Relaxed surfaces of Y8N12C3 (P-31m)

Miller indices refer to the conventional cell with roughly a = 6.0 Å, c = 10.6 Å. A slab's termination, or an adsorbate's site, needn't be the most stable one. Unless it was free, the lattice is the bulk crystal's, which may come from another functional.

A (2-1-12) slab with C added as an adsorbate (10 C, 36 N and 24 Y atoms), relaxed in RPBE with the first 38 atoms held:
70
Lattice="10.6748 0 0 0 12.4475 0 0 0 21.8809" pbc="T T F"
N 3.601 3.526 6.492
N 7.074 3.526 6.492
N 0 3.584 6.472
Y 5.337 1.671 6.757
C 3.583 4.716 6.841
C 7.092 4.716 6.841
Y 1.784 1.891 6.852
Y 8.89 1.891 6.852
C 0 4.716 6.956
N 0 0.357 7.103
N 3.427 0.472 7.146
N 7.247 0.472 7.146
N 0 9.249 7.054
N 3.557 5.902 7.233
N 7.118 5.902 7.233
Y 5.337 7.9 7.238
Y 1.839 10.897 7.195
Y 8.836 10.897 7.195
Y 1.707 7.682 7.442
Y 8.968 7.682 7.442
N 3.33 9.148 7.382
N 7.345 9.148 7.382
N 0 5.854 7.467
N 5.337 2.078 9.123
N 1.746 2.03 9.225
N 8.929 2.03 9.225
Y 0 0.184 9.389
Y 3.617 0.288 9.445
Y 7.058 0.288 9.445
N 5.337 7.627 9.428
N 1.912 11.304 9.551
N 8.763 11.304 9.551
C 1.74 3.172 9.69
C 5.337 3.172 9.69
C 8.935 3.172 9.69
Y 3.592 9.396 9.69
Y 7.083 9.396 9.69
N 5.337 11.164 9.953
N 1.919 7.481 9.824
N 8.769 7.48 9.827
Y 3.625 6.064 9.926
Y 7.068 6.058 9.929
Y 0.012 6.145 9.99
N 1.747 4.302 10.189
N 8.939 4.304 10.185
N 5.344 4.268 10.259
N 10.593 0.423 11.74
Y 8.969 11.111 11.903
N 7.366 9.641 11.996
N 3.339 9.655 12.007
Y 1.696 11.167 12.011
N 3.656 0.469 12.084
Y 5.324 10.906 12.14
N 7.127 0.429 12.165
Y 1.829 7.948 12.178
Y 8.884 7.914 12.181
N 3.451 5.877 12.26
N 7.264 5.863 12.258
N 0.008 5.978 12.266
N 0.004 9.5 12.333
C 3.634 1.645 12.493
C 7.122 1.618 12.541
Y 1.84 4.526 12.569
Y 8.875 4.502 12.556
Y 5.354 4.648 12.62
C 0.395 0.696 12.928
N 3.601 2.831 12.857
N 7.126 2.813 12.878
C 0.097 1.954 13.524
N 0.101 3.063 13.967

A (2-1-12) slab with C added as an adsorbate (10 C, 36 N and 24 Y atoms), relaxed in RPBE with the first 38 atoms held:
70
Lattice="10.6748 0 0 0 12.4475 0 0 0 21.8809" pbc="T T F"
N 3.601 3.526 6.492
N 7.074 3.526 6.492
N 0 3.584 6.472
Y 5.337 1.671 6.757
C 3.583 4.716 6.841
C 7.092 4.716 6.841
Y 1.784 1.891 6.852
Y 8.89 1.891 6.852
C 0 4.716 6.956
N 0 0.357 7.103
N 3.427 0.472 7.146
N 7.247 0.472 7.146
N 0 9.249 7.054
N 3.557 5.902 7.233
N 7.118 5.902 7.233
Y 5.337 7.9 7.238
Y 1.839 10.897 7.195
Y 8.836 10.897 7.195
Y 1.707 7.682 7.442
Y 8.968 7.682 7.442
N 3.33 9.148 7.382
N 7.345 9.148 7.382
N 0 5.854 7.467
N 5.337 2.078 9.123
N 1.746 2.03 9.225
N 8.929 2.03 9.225
Y 0 0.184 9.389
Y 3.617 0.288 9.445
Y 7.058 0.288 9.445
N 5.337 7.627 9.428
N 1.912 11.304 9.551
N 8.763 11.304 9.551
C 1.74 3.172 9.69
C 5.337 3.172 9.69
C 8.935 3.172 9.69
Y 3.592 9.396 9.69
Y 7.083 9.396 9.69
N 5.337 11.164 9.953
N 1.917 7.485 9.82
N 8.769 7.484 9.823
Y 3.623 6.048 9.914
Y 7.065 6.055 9.945
Y 0.007 6.151 9.989
N 1.756 4.309 10.167
N 8.932 4.315 10.155
N 5.337 4.259 10.272
N 0.031 0.477 11.93
Y 1.646 11.047 11.924
Y 8.957 11.119 11.929
N 3.331 9.647 12.006
N 7.367 9.624 12.009
N 7.196 0.475 12.071
N 3.418 0.765 12.084
N 3.428 5.93 12.205
N 7.279 5.899 12.244
Y 1.866 7.855 12.178
Y 8.86 7.882 12.182
Y 5.373 10.764 12.2
N 0.017 6.013 12.276
N 0.003 9.548 12.307
C 0.034 1.627 12.415
C 7.151 1.655 12.48
Y 8.9 4.459 12.531
Y 1.818 4.474 12.554
Y 5.332 4.729 12.659
N 7.105 2.838 12.845
N 0.039 2.767 12.876
C 3.776 1.802 13.013
C 4.213 0.434 13.16
N 3.66 3.049 13.205

A (2-1-12) slab with C added as an adsorbate (10 C, 36 N and 24 Y atoms), relaxed in RPBE with the first 38 atoms held:
70
Lattice="10.6748 0 0 0 12.4475 0 0 0 21.8809" pbc="T T F"
N 3.601 3.526 6.492
N 7.074 3.526 6.492
N 0 3.584 6.472
Y 5.337 1.671 6.757
C 3.583 4.716 6.841
C 7.092 4.716 6.841
Y 1.784 1.891 6.852
Y 8.89 1.891 6.852
C 0 4.716 6.956
N 0 0.357 7.103
N 3.427 0.472 7.146
N 7.247 0.472 7.146
N 0 9.249 7.054
N 3.557 5.902 7.233
N 7.118 5.902 7.233
Y 5.337 7.9 7.238
Y 1.839 10.897 7.195
Y 8.836 10.897 7.195
Y 1.707 7.682 7.442
Y 8.968 7.682 7.442
N 3.33 9.148 7.382
N 7.345 9.148 7.382
N 0 5.854 7.467
N 5.337 2.078 9.123
N 1.746 2.03 9.225
N 8.929 2.03 9.225
Y 0 0.184 9.389
Y 3.617 0.288 9.445
Y 7.058 0.288 9.445
N 5.337 7.627 9.428
N 1.912 11.304 9.551
N 8.763 11.304 9.551
C 1.74 3.172 9.69
C 5.337 3.172 9.69
C 8.935 3.172 9.69
Y 3.592 9.396 9.69
Y 7.083 9.396 9.69
N 5.337 11.164 9.953
N 1.905 7.474 9.823
N 8.772 7.489 9.809
Y 3.609 6.044 9.94
Y 7.068 6.063 9.903
Y -0.001 6.158 9.98
N 8.924 4.321 10.14
N 1.747 4.304 10.179
N 5.343 4.261 10.271
N 0.006 0.459 11.893
Y 1.703 11.087 11.939
Y 8.956 11.114 11.945
N 3.324 9.6 11.983
N 7.344 9.648 11.995
N 7.145 0.486 12.136
Y 5.302 10.889 12.143
N 3.418 5.831 12.246
N 7.301 5.951 12.212
Y 1.81 7.899 12.183
Y 8.823 7.904 12.181
N 3.532 0.251 12.28
C 10.638 1.624 12.333
N 0.024 5.988 12.288
N 10.664 9.518 12.342
C 7.134 1.671 12.529
Y 8.881 4.464 12.511
Y 1.698 4.492 12.574
Y 5.402 4.814 12.648
N 10.6 2.78 12.741
C 3.562 1.403 12.825
N 7.131 2.86 12.883
C 4.038 2.718 13.141
N 2.812 2.337 13.604

A (2-1-12) slab with C added as an adsorbate (10 C, 36 N and 24 Y atoms, net moment 2 μB), relaxed in RPBE with the first 38 atoms held:
70
Lattice="10.6748 0 0 0 12.4475 0 0 0 21.8809" pbc="T T F"
N 3.601 3.526 6.492
N 7.074 3.526 6.492
N 0 3.584 6.472
Y 5.337 1.671 6.757
C 3.583 4.716 6.841
C 7.092 4.716 6.841
Y 1.784 1.891 6.852
Y 8.89 1.891 6.852
C 0 4.716 6.956
N 0 0.357 7.103
N 3.427 0.472 7.146
N 7.247 0.472 7.146
N 0 9.249 7.054
N 3.557 5.902 7.233
N 7.118 5.902 7.233
Y 5.337 7.9 7.238
Y 1.839 10.897 7.195
Y 8.836 10.897 7.195
Y 1.707 7.682 7.442
Y 8.968 7.682 7.442
N 3.33 9.148 7.382
N 7.345 9.148 7.382
N 0 5.854 7.467
N 5.337 2.078 9.123
N 1.746 2.03 9.225
N 8.929 2.03 9.225
Y 0 0.184 9.389
Y 3.617 0.288 9.445
Y 7.058 0.288 9.445
N 5.337 7.627 9.428
N 1.912 11.304 9.551
N 8.763 11.304 9.551
C 1.74 3.172 9.69
C 5.337 3.172 9.69
C 8.935 3.172 9.69
Y 3.592 9.396 9.69
Y 7.083 9.396 9.69
N 5.337 11.164 9.953
N 1.897 7.483 9.803
N 8.766 7.48 9.821
Y 3.603 6.034 9.898
Y 7.056 6.061 9.931
Y 0.001 6.149 9.986
N 1.749 4.297 10.193
N 8.923 4.313 10.16
N 5.327 4.249 10.294
N 0.022 0.492 11.916
Y 1.675 11.066 11.922
Y 8.952 11.128 11.944
N 3.329 9.618 11.983
N 7.347 9.649 11.997
N 7.112 0.479 12.131
Y 5.333 10.841 12.144
N 3.563 0.264 12.199
N 3.411 5.95 12.152
Y 1.854 7.884 12.158
Y 8.848 7.906 12.186
N 0.016 6.014 12.299
N 7.294 5.95 12.258
N 10.656 9.554 12.318
C 0.027 1.646 12.392
C 7.07 1.674 12.502
Y 8.874 4.459 12.533
Y 1.755 4.563 12.625
Y 5.343 4.894 12.713
N 0.034 2.791 12.841
N 7.036 2.869 12.832
C 3.58 1.312 12.87
N 3.569 2.348 13.538
C 3.66 3.537 14.086

A (2-1-12) slab with C added as an adsorbate (10 C, 36 N and 24 Y atoms), relaxed in RPBE with the first 38 atoms held:
70
Lattice="10.6748 0 0 0 12.4475 0 0 0 21.8809" pbc="T T F"
N 3.601 3.526 6.492
N 7.074 3.526 6.492
N 0 3.584 6.472
Y 5.337 1.671 6.757
C 3.583 4.716 6.841
C 7.092 4.716 6.841
Y 1.784 1.891 6.852
Y 8.89 1.891 6.852
C 0 4.716 6.956
N 0 0.357 7.103
N 3.427 0.472 7.146
N 7.247 0.472 7.146
N 0 9.249 7.054
N 3.557 5.902 7.233
N 7.118 5.902 7.233
Y 5.337 7.9 7.238
Y 1.839 10.897 7.195
Y 8.836 10.897 7.195
Y 1.707 7.682 7.442
Y 8.968 7.682 7.442
N 3.33 9.148 7.382
N 7.345 9.148 7.382
N 0 5.854 7.467
N 5.337 2.078 9.123
N 1.746 2.03 9.225
N 8.929 2.03 9.225
Y 0 0.184 9.389
Y 3.617 0.288 9.445
Y 7.058 0.288 9.445
N 5.337 7.627 9.428
N 1.912 11.304 9.551
N 8.763 11.304 9.551
C 1.74 3.172 9.69
C 5.337 3.172 9.69
C 8.935 3.172 9.69
Y 3.592 9.396 9.69
Y 7.083 9.396 9.69
N 5.337 11.164 9.953
Y 7.012 6.023 9.869
N 1.886 7.53 9.879
N 8.696 7.483 9.884
Y 3.575 6.073 9.959
N 8.902 4.319 10.14
Y 10.632 6.19 10.057
N 1.744 4.313 10.16
N 5.3 4.262 10.266
N 10.662 0.54 11.908
Y 1.901 11.313 11.879
N 7.246 9.628 11.967
N 3.418 9.685 12.002
Y 8.941 11.074 11.998
N 3.623 0.545 12.102
Y 5.373 10.901 12.148
N 7.188 0.382 12.19
N 7.163 5.82 12.245
N 3.387 5.922 12.259
N 10.59 5.85 12.263
Y 8.45 7.735 12.307
Y 1.958 7.946 12.276
C 10.656 1.654 12.462
Y 8.859 4.374 12.504
Y 1.707 4.477 12.544
N 0.353 9.866 12.452
C 7.1 1.575 12.557
C 3.603 1.709 12.553
Y 5.269 4.666 12.639
N 7.016 2.765 12.881
N 10.652 2.767 12.995
N 3.575 2.871 12.966
C 10.257 9.099 13.099

A (2-1-12) slab (9 C, 36 N and 24 Y atoms), relaxed in RPBE with the first 38 atoms held:
69
Lattice="10.6748 0 0 0 12.4475 0 0 0 21.8809" pbc="T T F"
N 3.601 3.526 6.492
N 7.074 3.526 6.492
N 0 3.584 6.472
Y 5.337 1.671 6.757
C 3.583 4.716 6.841
C 7.092 4.716 6.841
Y 1.784 1.891 6.852
Y 8.89 1.891 6.852
C 0 4.716 6.956
N 0 0.357 7.103
N 3.427 0.472 7.146
N 7.247 0.472 7.146
N 0 9.249 7.054
N 3.557 5.902 7.233
N 7.118 5.902 7.233
Y 5.337 7.9 7.238
Y 1.839 10.897 7.195
Y 8.836 10.897 7.195
Y 1.707 7.682 7.442
Y 8.968 7.682 7.442
N 3.33 9.148 7.382
N 7.345 9.148 7.382
N 0 5.854 7.467
N 5.337 2.078 9.123
N 1.746 2.03 9.225
N 8.929 2.03 9.225
Y 0 0.184 9.389
Y 3.617 0.288 9.445
Y 7.058 0.288 9.445
N 5.337 7.627 9.428
N 1.912 11.304 9.551
N 8.763 11.304 9.551
C 1.74 3.172 9.69
C 5.337 3.172 9.69
C 8.935 3.172 9.69
Y 3.592 9.396 9.69
Y 7.083 9.396 9.69
N 5.337 11.164 9.953
N 1.911 7.487 9.83
N 8.763 7.487 9.83
Y 3.617 6.056 9.936
Y 7.057 6.056 9.936
Y 0 6.159 9.992
N 1.747 4.314 10.156
N 8.929 4.314 10.156
N 5.337 4.266 10.258
N 0 0.491 11.915
Y 1.708 11.11 11.94
Y 8.968 11.109 11.939
N 3.331 9.645 11.999
N 7.345 9.645 11.999
N 3.557 0.442 12.15
N 7.119 0.444 12.15
Y 5.337 10.892 12.142
N 3.427 5.872 12.235
N 7.248 5.872 12.235
Y 1.839 7.894 12.185
Y 8.837 7.895 12.185
N 0 5.989 12.277
N 0.001 9.544 12.327
C 0 1.628 12.428
C 3.583 1.628 12.541
C 7.093 1.63 12.541
Y 1.785 4.454 12.53
Y 8.89 4.454 12.53
Y 5.337 4.672 12.624
N 0 2.76 12.911
N 3.601 2.817 12.891
N 7.074 2.819 12.891
